Relaxed surfaces of ZnMgAs4 (P2221)

Miller indices refer to the conventional cell with roughly a = 7.8 Å, b = 9.0 Å, c = 7.8 Å. A slab's termination, or an adsorbate's site, needn't be the most stable one. Unless it was free, the lattice is the bulk crystal's, which may come from another functional.

A (011) slab (32 As, 8 Mg and 8 Zn atoms), relaxed in r2SCAN with the first 20 atoms held:
48
Lattice="7.8155 0 0 0 11.8708 0 0 0 25.4646" pbc="T T F"
As 7.364 0 10.493
As 0.386 5.935 10.493
Mg 0 8.526 10.818
As 5.778 1.807 10.954
As 2.037 2.343 11.574
Mg 3.908 7.613 11.608
As 3.49 4.254 12.036
As 4.326 10.244 11.989
Zn 3.908 0.832 12.338
As 1.877 6.052 12.432
Zn 0 0.022 13.038
As 5.939 6.572 13.033
As 0.451 2.538 13.429
As 7.429 8.473 13.429
Zn 0 5.054 13.82
As 5.939 10.375 13.825
As 1.877 10.895 14.426
Zn 3.908 4.244 14.52
As 3.49 0.822 14.822
As 4.326 6.703 14.869
As 5.931 1.342 7.119
As 7.375 3.278 7.159
As 0.611 9.31 7.259
Zn 7.694 7.057 7.82
Zn 7.2 11.28 7.975
As 6.209 5.054 8.129
As 1.97 5.832 8.539
As 4.339 1.644 8.921
As 3.612 7.568 8.951
Zn 3.69 11.179 9.215
As 2.024 9.42 9.274
Mg 3.942 4.28 9.372
As 5.796 10.021 10.047
Mg 7.762 3.374 10.072
As 2.032 2.763 15.291
Mg 3.845 9.276 15.311
Mg 7.522 1.502 15.953
As 5.716 3.347 16.035
Mg 0.073 8.355 16.037
As 7.462 5.064 16.291
As 0.431 10.946 16.491
As 5.889 6.846 16.806
As 2.324 7.603 17.275
Mg 3.255 1.449 17.435
Zn 3.813 5.669 17.651
As 4.6 3.491 18.21
As 3.414 9.349 18.346
As 1.959 11.23 18.331

A (122) slab (64 As, 16 Mg and 16 Zn atoms), relaxed in r2SCAN with the first 48 atoms held:
96
Lattice="11.8708 0 0 5.0759 16.6978 0 0 0 24.0874" pbc="T T F"
As 6.883 0.321 9.916
As 11.128 4.505 9.909
As 3.58 8.797 10.033
As 7.809 12.974 10.044
Zn 5.908 6.373 10.711
Zn 10.13 10.552 10.698
Mg 14.41 14.713 10.733
Mg 1.731 2.18 10.759
As 7.419 4.353 10.768
As 9.33 5.875 10.846
As 11.647 8.518 10.775
As 4.1 12.522 10.791
As 8.345 16.694 10.779
As 5.076 1.643 10.905
As 13.549 10.053 10.928
As 5.898 14.171 10.988
As 11.011 2.427 11.2
As 3.449 6.641 11.185
As 7.614 10.837 11.223
As 11.779 14.97 11.237
Mg 8.42 1.951 11.369
Mg 12.689 6.116 11.395
Zn 5.098 10.277 11.43
Zn 9.32 14.456 11.417
As 6.883 7.637 12.665
As 11.128 11.821 12.658
As 2.733 3.592 12.793
As 15.451 16.113 12.782
Zn 5.054 1.17 13.447
As 10.895 3.14 13.539
Mg 9.334 5.331 13.482
As 3.269 7.313 13.528
Mg 13.602 9.496 13.508
As 7.419 11.669 13.517
Zn 5.908 13.689 13.459
As 11.647 15.834 13.524
As 9.33 13.191 13.595
As 8.473 0.671 13.677
As 12.693 4.789 13.736
As 5.076 8.959 13.654
As 11.011 9.743 13.949
As 15.32 13.957 13.934
As 2.538 1.455 13.971
As 6.703 5.589 13.986
Mg 8.42 9.267 14.118
Mg 12.689 13.432 14.143
Zn 11.893 0.895 14.179
Zn 4.244 5.074 14.166
As 12.116 9.625 7.055
As 3.704 1.547 7.239
As 8.01 5.602 7.179
As 4.418 13.996 7.18
As 10.217 10.95 7.597
As 6.053 6.855 7.733
As 14.354 15.283 7.652
As 1.741 2.819 7.79
As 11.881 1.328 8.232
As 12.668 13.807 8.248
As 4.176 11.894 8.338
As 7.637 3.539 8.422
As 4.442 5.341 8.415
As 11.788 7.66 8.416
As 8.526 16.096 8.352
Zn 9.991 2.852 8.501
Mg 2.443 7.025 8.485
As 8.65 9.493 8.472
Zn 10.833 15.371 8.474
Zn 9.336 7.089 8.645
Mg 6.637 11.154 8.553
Mg 13.483 11.278 8.585
Zn 5.134 2.941 8.683
Mg 5.943 15.522 8.675
As 5.958 2.392 15.515
As 6.868 14.886 15.497
As 10.285 6.725 15.643
As 14.588 10.867 15.641
Zn 12.225 3.712 16.031
Zn 4.49 7.76 16.042
Mg 8.777 11.965 16.054
Mg 13.088 16.257 16.09
As 2.378 2.337 16.284
As 6.612 6.519 16.29
Zn 12.15 8.25 16.31
As 10.987 10.553 16.297
As 15.218 14.718 16.277
As 4.22 3.919 16.37
Mg 7.815 4.091 16.359
Zn 4.523 12.398 16.385
As 5.116 16.378 16.353
Mg 8.692 16.624 16.364
As 8.434 8.111 16.518
As 12.729 12.215 16.509
As 10.277 4.681 17.039
As 14.423 8.814 17.022
As 6.711 13.046 17.118
As 5.953 0.585 17.188

A (101) slab (32 As, 8 Mg and 8 Zn atoms), relaxed in r2SCAN with the first 20 atoms held:
48
Lattice="8.9812 0 0 0 11.0153 0 0 0 25.3351" pbc="T T F"
As 2.209 5.259 10.948
As 7.916 8.491 10.941
As 5.67 2.979 10.954
As 6.772 5.163 11.045
As 0 10.695 10.973
As 4.491 10.741 11.018
As 1.066 3.102 11.058
As 3.311 8.596 11.063
Mg 3.95 4.14 12.668
Zn 8.404 4.14 12.668
Zn 1.648 9.648 12.668
Mg 6.238 9.648 12.668
As 6.772 3.117 14.291
As 1.066 5.179 14.277
As 4.491 8.554 14.317
As 3.311 10.699 14.272
As 2.209 3.021 14.387
As 5.67 5.301 14.381
As 0 8.6 14.362
As 7.916 10.804 14.394
Mg 6.584 3.316 8.166
Zn 8.823 8.822 8.296
As 3.234 5.244 8.715
As 1.164 10.768 8.743
As 0.136 3.082 8.801
As 4.231 3.074 8.831
As 2.349 8.577 8.77
As 6.553 8.625 8.818
As 5.645 10.861 8.826
As 8.016 5.308 8.873
Zn 7.378 1.301 9.936
Mg 4.965 6.778 9.93
Zn 0.669 6.908 9.98
Mg 2.744 1.358 10.066
Zn 7.324 6.928 15.212
Zn 0.445 1.49 15.334
Mg 2.729 6.84 15.332
Mg 5.11 1.296 15.399
As 5.907 8.562 16.436
As 2.059 10.905 16.443
As 3.556 3.159 16.534
As 8.857 5.364 16.474
As 7.758 3.136 16.568
As 4.553 5.347 16.587
As 1.004 8.687 16.623
As 6.85 10.763 16.604
Zn 1.285 3.471 17.019
Mg 3.596 9.05 17.173

A (111) slab (48 As, 12 Mg and 12 Zn atoms), relaxed in r2SCAN with the first 33 atoms held:
72
Lattice="11.0153 0 0 -5.4702 10.5354 0 0 0 28.633" pbc="T T F"
As 7.96 1.273 11.371
As 2.566 7.889 11.43
Zn 4.178 9.85 11.412
As 0.367 2.227 11.855
Mg 1.405 5.527 11.991
As 0.382 8.781 12.083
As 2.524 3.143 12.547
Zn 4.14 1.212 12.576
As -2.946 9.81 12.593
As 5.861 4.143 13.025
As 0.32 0.166 13.177
Mg 6.913 7.477 13.187
Mg -1.368 3.058 13.708
As 8.006 5.125 13.68
As 7.914 1.03 13.807
As 5.756 2.063 14.31
Zn 1.405 9.323 14.32
As 0.244 6.098 14.351
Mg 4.14 5.008 14.904
As 2.428 7.084 14.85
As 2.419 2.941 14.984
Zn 1.368 0.685 15.483
As 5.756 8.005 15.536
As 0.274 3.97 15.563
As 8.036 5.01 16.125
Zn -1.368 6.971 16.107
As -3.055 8.93 16.066
As 0.367 9.883 16.55
Mg 6.875 2.648 16.686
As 5.852 5.902 16.778
As 7.994 0.264 17.242
As 2.524 6.93 17.288
Zn 4.14 8.868 17.271
As 6.026 5.145 7.062
As -2.944 6.213 7.726
As 8.28 2.271 8.058
As 5.982 3.003 8.127
As 0.406 6.998 8.203
Zn -1.487 4.326 8.263
Mg 4.237 6.089 8.68
As 2.573 3.801 8.77
As 2.476 7.969 8.947
Mg 2.144 10.486 8.908
As 0.506 4.958 9.538
As 5.701 8.975 9.607
Zn 1.94 1.753 9.901
Mg -1.236 7.937 10.043
As -3.114 9.888 10.128
As -3.028 5.927 10.202
Zn 7.603 3.483 10.29
Mg 4.603 3.613 10.583
As 5.736 0.362 10.796
As 5.775 6.818 10.842
As 0.281 1.163 17.718
As 0.288 7.824 17.855
Mg 1.473 4.591 17.985
As 2.415 2.16 18.446
Mg 4.164 0.158 18.517
As -3.153 8.747 18.53
Zn 7.432 6.373 18.652
As 5.682 9.667 19.073
As 5.777 3.178 19.193
Mg 9.582 2.182 19.514
As 7.894 4.235 19.611
As 7.875 0.125 19.721
Zn 1.983 8.278 19.705
Zn 3.742 3.957 20.343
As 5.752 1.065 20.404
As 2.416 6.003 20.499
As 0.212 5.305 20.739
As 2.407 2.026 20.94
As 0.263 3.042 21.333

A (101) slab (64 As, 16 Mg and 16 Zn atoms), relaxed in r2SCAN:
96
Lattice="11.0153 0 0 0 17.9623 0 0 0 25.3351" pbc="T T F"
Mg 3.264 2.403 8.226
Mg 10.378 5.47 8.181
Zn 8.759 0.022 8.355
Zn 4.858 7.824 8.389
As 10.602 8.066 8.645
As 3.141 13.305 8.738
As 5.152 14.644 8.721
As 5.249 0.908 8.781
As 8.496 2.315 8.779
As 10.798 3.049 8.774
As 2.85 4.808 8.822
As 5.157 5.527 8.781
As 8.389 6.958 8.752
As 5.196 10.276 8.823
As 8.629 11.202 8.761
As 10.726 16.684 8.804
As 3.017 17.772 8.768
As 2.946 9.205 8.918
As 10.733 12.382 8.903
As 8.51 15.54 8.862
Mg 6.894 12.937 9.747
Mg 1.512 14.984 9.857
Zn 6.848 8.561 10.023
Zn 1.247 10.826 10.011
Zn 1.379 1.412 10.074
Mg 6.829 3.931 10.138
Zn 6.858 17.269 10.065
Mg 1.255 6.526 10.266
As 5.063 2.157 10.926
As 2.887 3.358 10.908
As 10.713 4.447 10.865
As 8.58 5.72 10.91
As 8.535 10.083 10.918
As 5.188 15.716 10.906
As 8.452 1.102 10.997
As 5.29 6.743 11.006
As 10.738 8.937 10.956
As 3.052 12.284 10.972
As 10.646 17.86 10.985
As 3.167 8.044 11.098
As 5.267 11.196 11.119
As 10.72 13.527 11.1
As 3.013 16.889 11.063
As 8.536 14.652 11.177
Zn 3.995 0.608 12.617
Zn 9.703 7.298 12.594
Mg 9.591 11.764 12.64
Mg 4.188 13.984 12.621
Mg 9.704 2.783 12.695
Mg 4.092 5.003 12.714
Zn 4.285 9.589 12.718
Zn 9.593 16.279 12.741
As 3.013 2.215 14.216
As 8.575 4.546 14.235
As 10.76 5.671 14.158
As 5.113 17.025 14.237
As 5.268 7.908 14.272
As 10.844 10.084 14.338
As 2.991 15.724 14.329
As 10.761 1.102 14.417
As 5.229 3.302 14.363
As 3.092 6.735 14.429
As 8.65 8.879 14.35
As 3.218 11.138 14.409
As 5.394 12.339 14.427
As 10.715 14.702 14.425
As 8.558 17.918 14.379
As 8.582 13.428 14.47
Mg 7.025 15.508 15.069
Mg 1.452 12.913 15.197
Zn 7.034 1.845 15.324
Zn 1.422 8.288 15.27
Zn 6.901 10.393 15.261
Zn 1.432 17.542 15.312
Mg 6.768 6.002 15.478
Mg 1.386 3.955 15.588
As 5.334 0.224 16.417
As 8.562 3.401 16.432
As 3.084 1.295 16.512
As 10.785 6.559 16.473
As 8.569 7.703 16.531
As 5.43 13.789 16.513
As 10.667 2.22 16.574
As 5.139 4.324 16.597
As 3.128 5.663 16.614
As 5.263 8.791 16.567
As 3.032 9.89 16.554
As 10.8 11.297 16.557
As 8.497 12.03 16.561
As 3.124 14.508 16.554
As 10.906 15.939 16.583
As 8.694 17.047 16.69
Zn 3.423 16.805 16.946
Zn 10.537 9.003 16.98
Mg 5.017 11.384 17.109
Mg 8.917 14.452 17.154
